Relaxed structures: Fm-3m Tl2PtCl6(111) on Fm-3m BaF2(111)

3 cells of Tl2PtCl6(111) on 7 of BaF2(111), with [2-1-1] along [2-31]; the film is strained by −3.0% and −3.0% in the plane and +2.3% along its normal. The learned potential PET-MAD placed the film on the substrate, for up to three pairs of terminations. DFT then relaxed up to 6 Å on each side of the interface, with the rest of the substrate held and the rest of the film rigid, and the same atoms of each slab alone.

The interface (42 Ba, 72 Cl, 84 F, 12 Pt and 24 Tl atoms), relaxed in r2SCAN+rVV10:
234
Lattice="-2.1762 11.3079 0 -8.7048 -7.5386 0 0 0 56" pbc="T T F"
F -6.528 -3.771 6.958
F -8.704 -0.002 6.958
F -4.352 -0.002 6.958
F -6.528 3.768 6.958
F -2.176 3.768 6.958
F -4.352 7.537 6.958
F -2.176 11.306 6.958
Ba -8.708 -2.518 7.783
Ba -4.355 -2.518 7.783
Ba -6.532 1.251 7.783
Ba -2.179 1.251 7.783
Ba -8.708 5.02 7.783
Ba -4.355 5.02 7.783
Ba -2.179 8.79 7.783
F -8.706 -5.029 8.691
F -6.529 -1.26 8.691
F -2.177 -1.26 8.691
F -8.706 2.509 8.691
F -4.353 2.509 8.691
F -6.529 6.278 8.691
F -2.177 6.278 8.691
F -8.704 -2.511 10.427
F -4.352 -2.511 10.427
F -6.528 1.258 10.427
F -2.175 1.258 10.427
F -8.704 5.028 10.427
F -4.352 5.028 10.427
F -2.175 8.797 10.427
Ba -8.709 -5.026 11.337
Ba -6.533 -1.257 11.337
Ba -2.181 -1.257 11.337
Ba -8.709 2.512 11.337
Ba -4.357 2.512 11.337
Ba -6.533 6.282 11.337
Ba -2.181 6.282 11.337
F -6.529 -3.769 12.238
F -8.705 0 12.238
F -4.352 0 12.238
F 0 0 12.238
F -6.529 3.769 12.238
F -2.176 3.769 12.238
F -4.352 7.539 12.238
F -8.705 -5.026 14.015
F -6.529 -1.256 14.015
F -2.176 -1.256 14.015
F -8.705 2.513 14.015
F -4.352 2.513 14.015
F -6.529 6.282 14.015
F -2.176 6.282 14.015
Ba -6.529 -3.769 14.903
Ba -8.705 0 14.903
Ba -4.352 0 14.903
Ba 0 0 14.903
Ba -6.529 3.769 14.903
Ba -2.176 3.769 14.903
Ba -4.352 7.539 14.903
F -8.705 -2.513 15.792
F -4.352 -2.513 15.792
F -6.529 1.256 15.792
F -2.176 1.256 15.792
F -8.705 5.026 15.792
F -4.352 5.026 15.792
F -2.176 8.795 15.792
F -6.529 -3.769 17.569
F -8.705 0 17.569
F -4.352 0 17.569
F 0 0 17.569
F -6.529 3.769 17.569
F -2.176 3.769 17.569
F -4.352 7.539 17.569
Ba -8.705 -2.513 18.457
Ba -4.352 -2.513 18.457
Ba -6.529 1.256 18.457
Ba -2.176 1.256 18.457
Ba -8.705 5.026 18.457
Ba -4.352 5.026 18.457
Ba -2.176 8.795 18.457
F -8.705 -5.026 19.346
F -6.529 -1.256 19.346
F -2.176 -1.256 19.346
F -8.705 2.513 19.346
F -4.352 2.513 19.346
F -6.529 6.282 19.346
F -2.176 6.282 19.346
F -8.705 -2.513 21.122
F -4.352 -2.513 21.122
F -6.529 1.256 21.122
F -2.176 1.256 21.122
F -8.705 5.026 21.122
F -4.352 5.026 21.122
F -2.176 8.795 21.122
Ba -8.705 -5.026 22.027
Ba -6.537 -1.267 22.002
Ba -2.165 -1.264 22.034
Ba -8.709 2.525 22.002
Ba -4.34 2.511 22.003
Ba -6.528 6.295 22.034
Ba -2.188 6.276 22.034
F -8.715 0.013 22.891
F -4.358 -0.015 22.892
F -6.512 3.772 22.892
F -6.545 -3.786 22.952
F -0.006 0.022 22.952
F -2.154 3.764 22.952
F -4.353 7.539 22.974
F -6.588 -1.323 24.628
F -4.265 2.495 24.629
F -8.732 2.598 24.628
F -8.705 -5.026 24.729
F -2.147 -1.238 24.682
F -2.175 6.248 24.682
F -6.559 6.298 24.682
Ba -4.396 -0.024 25.499
Ba -8.703 0.05 25.498
Ba -6.486 3.743 25.5
Ba -6.549 -3.752 25.61
Ba -2.181 3.744 25.611
Ba -10.856 3.778 25.611
Ba -4.353 7.539 25.644
F -6.528 1.256 25.98
F -4.393 -2.49 26.263
F -4.352 4.98 26.266
F -2.136 8.818 26.264
F -8.781 -2.405 26.533
F -2.23 1.137 26.535
F -8.574 5.039 26.533
Cl -6.151 -0.589 28.725
Cl -8.323 1.867 28.721
Cl -5.108 2.517 28.724
Tl -9.433 -1.379 28.986
Tl -2.785 0.069 28.988
Tl -7.362 5.102 28.985
Cl -8.338 -6.896 29.095
Cl -7.259 -3.764 29.093
Cl -3.921 -3.12 29.114
Cl -1.809 3.145 29.093
Cl -4.029 5.709 29.113
Cl -2.916 8.743 29.116
Pt -6.53 1.267 30.079
Pt -8.705 -5.018 30.414
Pt -4.348 7.545 30.477
Cl -7.926 0.037 31.48
Cl -4.768 0.673 31.482
Cl -6.894 3.091 31.481
Cl -6.932 -5.634 31.772
Cl -9.057 -3.174 31.771
Tl -5.754 -2.469 31.83
Cl -2.507 -1.901 31.834
Cl -1.419 1.294 31.772
Tl -10.148 2.462 31.833
Tl -3.681 3.801 31.832
Cl -5.795 6.326 31.833
Cl -2.57 6.903 31.836
Tl -8.703 -5.018 34.619
Tl -6.527 1.264 34.619
Tl -4.351 7.547 34.619
Cl -5.481 -4.362 34.73
Cl -7.574 -1.852 34.732
Cl -4.352 -1.298 34.73
Cl -1.046 -0.595 34.732
Cl -9.833 0.664 34.73
Cl -3.304 1.92 34.73
Cl -8.704 3.728 34.73
Cl -5.398 4.43 34.732
Cl -2.176 4.984 34.73
Pt -5.802 -2.503 36.089
Pt -10.154 2.522 36.089
Pt -3.626 3.779 36.089
Cl -8.303 -6.928 37.45
Cl -4.031 -3.16 37.442
Cl -6.126 -0.646 37.45
Cl -8.384 1.866 37.442
Cl -1.855 3.122 37.442
Cl -3.95 5.636 37.45
Cl -7.244 -3.714 37.451
Cl -5.068 2.568 37.451
Cl -2.892 8.851 37.451
Tl -9.431 -1.252 37.558
Tl -2.902 0.004 37.558
Tl -7.255 5.03 37.558
Tl -5.801 -2.505 40.345
Tl -10.154 2.521 40.345
Tl -3.625 3.777 40.345
Cl -6.849 -5.621 40.458
Cl -9.108 -3.105 40.456
Cl -2.579 -1.849 40.456
Cl -7.979 -0.041 40.455
Cl -4.673 0.661 40.458
Cl -1.45 1.215 40.455
Cl -6.931 3.177 40.456
Cl -5.803 6.241 40.455
Cl -2.497 6.943 40.458
Pt -9.429 -1.247 41.814
Pt -2.9 0.009 41.814
Pt -7.253 5.035 41.814
Cl -5.401 -4.415 43.175
Cl -7.658 -1.904 43.167
Cl -4.343 -1.201 43.176
Cl -1.13 -0.647 43.167
Cl -9.753 0.61 43.175
Cl -3.225 1.867 43.175
Cl -8.695 3.825 43.176
Cl -5.482 4.378 43.167
Cl -2.166 5.081 43.176
Tl -8.706 -5.022 43.284
Tl -6.529 1.261 43.284
Tl -4.353 7.543 43.284
Tl -9.428 -1.25 46.095
Tl -2.9 0.007 46.095
Tl -7.252 5.032 46.095
Cl -8.349 -6.872 46.231
Cl -7.278 -3.792 46.219
Cl -3.949 -3.148 46.228
Cl -6.173 -0.59 46.231
Cl -8.302 1.878 46.228
Cl -5.101 2.49 46.219
Cl -1.773 3.134 46.228
Cl -3.997 5.693 46.231
Cl -2.925 8.773 46.219
Pt -8.697 -5.017 47.602
Pt -6.521 1.265 47.602
Pt -4.344 7.547 47.602
Tl -5.793 -2.497 48.9
Tl -10.145 2.529 48.9
Tl -3.616 3.785 48.9
Cl -6.912 -5.634 48.953
Cl -9.053 -3.159 48.95
Cl -2.524 -1.903 48.95
Cl -7.947 0.03 48.959
Cl -4.736 0.649 48.953
Cl -1.418 1.286 48.959
Cl -6.876 3.123 48.95
Cl -5.771 6.312 48.959
Cl -2.56 6.931 48.953

The strained slab of Fm-3m Tl2PtCl6(111) alone (72 Cl, 12 Pt and 24 Tl atoms), relaxed in r2SCAN+rVV10:
108
Lattice="-2.1762 11.3079 0 -8.7048 -7.5386 0 0 0 33.6" pbc="T T F"
Cl -8.346 -6.865 6.827
Cl -7.274 -3.78 6.826
Cl -3.951 -3.138 6.82
Cl -6.171 -0.582 6.828
Cl -8.305 1.888 6.823
Cl -5.099 2.502 6.828
Cl -1.774 3.145 6.82
Cl -3.993 5.701 6.825
Cl -2.921 8.785 6.826
Tl -9.425 -1.243 6.93
Tl -2.896 0.014 6.927
Tl -7.248 5.04 6.93
Pt -8.702 -5.012 8.168
Pt -6.527 1.27 8.169
Pt -4.349 7.552 8.167
Cl -6.93 -5.631 9.548
Cl -9.055 -3.167 9.545
Cl -2.528 -1.911 9.543
Cl -7.951 0.044 9.544
Cl -4.755 0.652 9.548
Cl -1.421 1.3 9.543
Cl -6.88 3.115 9.545
Cl -5.773 6.326 9.543
Cl -2.578 6.933 9.546
Tl -5.803 -2.499 9.647
Tl -10.155 2.527 9.648
Tl -3.626 3.783 9.646
Tl -8.705 -5.014 12.468
Tl -6.529 1.268 12.468
Tl -4.353 7.55 12.468
Cl -5.483 -4.358 12.579
Cl -7.577 -1.848 12.581
Cl -4.354 -1.294 12.579
Cl -1.048 -0.592 12.581
Cl -9.835 0.668 12.579
Cl -3.307 1.924 12.579
Cl -8.707 3.732 12.579
Cl -5.4 4.434 12.581
Cl -2.178 4.988 12.579
Pt -5.804 -2.5 13.938
Pt -10.156 2.526 13.938
Pt -3.628 3.782 13.938
Cl -8.305 -6.925 15.298
Cl -7.246 -3.71 15.3
Cl -4.033 -3.157 15.291
Cl -6.129 -0.643 15.298
Cl -8.386 1.869 15.291
Cl -5.07 2.572 15.3
Cl -1.857 3.126 15.291
Cl -3.952 5.64 15.298
Cl -2.894 8.854 15.3
Tl -9.433 -1.249 15.407
Tl -2.905 0.008 15.407
Tl -7.257 5.033 15.407
Tl -5.804 -2.501 18.193
Tl -10.156 2.525 18.193
Tl -3.627 3.781 18.193
Cl -6.851 -5.617 18.306
Cl -9.11 -3.102 18.305
Cl -2.581 -1.845 18.305
Cl -7.981 -0.038 18.304
Cl -4.675 0.665 18.306
Cl -1.453 1.219 18.304
Cl -6.934 3.18 18.305
Cl -5.805 6.245 18.304
Cl -2.499 6.947 18.306
Pt -9.431 -1.243 19.663
Pt -2.902 0.013 19.663
Pt -7.255 5.039 19.663
Cl -5.403 -4.412 21.024
Cl -7.66 -1.9 21.016
Cl -4.345 -1.197 21.025
Cl -1.132 -0.644 21.016
Cl -9.756 0.614 21.024
Cl -3.227 1.87 21.024
Cl -8.697 3.829 21.025
Cl -5.484 4.382 21.016
Cl -2.168 5.085 21.025
Tl -8.708 -5.018 21.132
Tl -6.532 1.264 21.132
Tl -4.355 7.546 21.132
Tl -9.431 -1.246 23.944
Tl -2.902 0.01 23.944
Tl -7.255 5.036 23.944
Cl -8.351 -6.868 24.08
Cl -7.28 -3.788 24.068
Cl -3.951 -3.144 24.076
Cl -6.175 -0.586 24.08
Cl -8.304 1.881 24.076
Cl -5.104 2.494 24.068
Cl -1.775 3.138 24.076
Cl -3.999 5.696 24.08
Cl -2.927 8.776 24.068
Pt -8.699 -5.014 25.451
Pt -6.523 1.269 25.451
Pt -4.346 7.551 25.451
Tl -5.795 -2.493 26.749
Tl -10.147 2.533 26.749
Tl -3.619 3.789 26.749
Cl -6.914 -5.63 26.802
Cl -9.055 -3.156 26.799
Cl -2.526 -1.899 26.799
Cl -7.949 0.034 26.807
Cl -4.738 0.652 26.802
Cl -1.42 1.29 26.807
Cl -6.878 3.126 26.799
Cl -5.773 6.316 26.807
Cl -2.562 6.934 26.802
